Relaxed point defects in Sm3Y2Pd2Sb (I-42m)

Each is one defect in a periodic cell, named by the atoms that it adds and removes. Nearby atoms may have rearranged, and its site needn't be the most stable one. Unless it was free, the lattice is the bulk crystal's, which may come from another functional.

One interstitial H atom (HPd4Sb2Sm6Y4), relaxed in r2SCAN with the lattice free:
17
Lattice="-7.8891 0 0 0 -7.8891 -0.0001 11.8337 11.8336 6.8196" pbc="T T T"
Sb -3.943 -7.76 0.006
H 0.001 -7.76 0.006
Sb 0.001 -3.816 0.006
Sm -2.721 -5.038 1.514
Sm -5.165 -2.594 1.514
Y -1.222 -1.095 1.454
Y 1.225 1.353 1.454
Pd 1.072 -0.942 3.381
Sm 3.946 0.129 3.416
Pd -1.07 1.2 3.381
Sm 0.001 4.073 3.416
Pd 2.875 3.002 3.451
Pd 5.017 5.145 3.451
Sm 9.112 1.351 5.318
Sm 6.669 6.796 5.318
Y 5.17 2.85 5.377
Y 2.722 5.297 5.377
